Relaxed surfaces of NbN (P4/nmm)

Miller indices refer to the conventional cell with roughly a = 3.0 Å, c = 4.6 Å. A slab's termination, or an adsorbate's site, needn't be the most stable one. Unless it was free, the lattice is the bulk crystal's, which may come from another functional.

A (001) slab (4 N and 4 Nb atoms), relaxed in RPBE:
8
Lattice="3.1011 0 0 0 3.1011 0 0 0 21.9093" pbc="T T F"
N 0.775 0.775 7.39
Nb 2.326 2.326 7.741
Nb 0.775 0.775 9.694
N 2.326 2.326 9.89
N 0.775 0.775 12.02
Nb 2.326 2.326 12.216
Nb 0.775 0.775 14.168
N 2.326 2.326 14.519

A (001) slab with H added as an adsorbate (1 H, 16 N and 16 Nb atoms), relaxed in RPBE with the first 16 atoms held:
33
Lattice="6.2022 0 0 0 6.2022 0 0 0 21.9093" pbc="T T F"
N 0.775 0.775 6.14
N 3.876 0.775 6.14
N 0.775 3.876 6.14
N 3.876 3.876 6.14
Nb 2.326 2.326 6.491
Nb 5.427 2.326 6.491
Nb 2.326 5.427 6.491
Nb 5.427 5.427 6.491
Nb 0.775 0.775 8.444
Nb 3.876 0.775 8.444
Nb 0.775 3.876 8.444
Nb 3.876 3.876 8.444
N 2.326 2.326 8.64
N 5.427 2.326 8.64
N 2.326 5.427 8.64
N 5.427 5.427 8.64
N 0.759 0.786 10.669
N 3.861 0.787 10.783
N 0.758 3.886 10.783
N 3.863 3.884 10.796
Nb 2.271 2.299 10.988
Nb 5.448 2.298 10.994
Nb 2.272 5.474 10.985
Nb 5.447 5.476 10.989
Nb 3.861 0.79 12.943
Nb 0.753 3.885 12.943
Nb 3.865 3.881 12.934
Nb 0.748 0.796 13.131
N 2.319 2.35 13.248
N 2.319 5.426 13.235
N 5.396 5.426 13.249
N 5.395 2.35 13.263
H 0.746 0.797 14.928

A (001) slab with H added as an adsorbate (1 H, 16 N and 16 Nb atoms), relaxed in RPBE with the first 16 atoms held:
33
Lattice="6.2022 0 0 0 6.2022 0 0 0 21.9093" pbc="T T F"
N 0.775 0.775 6.14
N 3.876 0.775 6.14
N 0.775 3.876 6.14
N 3.876 3.876 6.14
Nb 2.326 2.326 6.491
Nb 5.427 2.326 6.491
Nb 2.326 5.427 6.491
Nb 5.427 5.427 6.491
Nb 0.775 0.775 8.444
Nb 3.876 0.775 8.444
Nb 0.775 3.876 8.444
Nb 3.876 3.876 8.444
N 2.326 2.326 8.64
N 5.427 2.326 8.64
N 2.326 5.427 8.64
N 5.427 5.427 8.64
N 0.778 0.778 10.8
N 3.87 0.78 10.799
N 0.78 3.87 10.799
N 3.867 3.867 10.799
Nb 2.324 2.324 10.924
Nb 5.423 5.423 10.902
Nb 5.425 2.326 10.983
Nb 2.326 5.425 10.983
Nb 0.848 0.848 12.957
Nb 3.798 0.847 12.958
Nb 0.847 3.798 12.958
Nb 3.799 3.799 12.959
N 5.424 5.424 12.986
N 5.424 2.323 13.291
N 2.323 5.424 13.291
N 2.322 2.322 13.913
H 2.32 2.32 14.951

A (001) slab (16 N and 16 Nb atoms), relaxed in RPBE with the first 16 atoms held:
32
Lattice="6.2022 0 0 0 6.2022 0 0 0 21.9093" pbc="T T F"
N 0.775 0.775 6.14
N 3.876 0.775 6.14
N 0.775 3.876 6.14
N 3.876 3.876 6.14
Nb 2.326 2.326 6.491
Nb 5.427 2.326 6.491
Nb 2.326 5.427 6.491
Nb 5.427 5.427 6.491
Nb 0.775 0.775 8.444
Nb 3.876 0.775 8.444
Nb 0.775 3.876 8.444
Nb 3.876 3.876 8.444
N 2.326 2.326 8.64
N 5.427 2.326 8.64
N 2.326 5.427 8.64
N 5.427 5.427 8.64
N 0.776 0.774 10.771
N 3.878 0.776 10.77
N 0.775 3.876 10.77
N 3.879 3.874 10.77
Nb 2.326 2.326 10.959
Nb 5.428 2.325 10.96
Nb 2.328 5.425 10.957
Nb 5.427 5.427 10.959
Nb 0.773 0.778 12.92
Nb 3.879 0.777 12.919
Nb 0.773 3.874 12.919
Nb 3.88 3.873 12.92
N 2.327 5.426 13.248
N 2.327 2.325 13.256
N 5.428 2.325 13.264
N 5.428 5.427 13.256
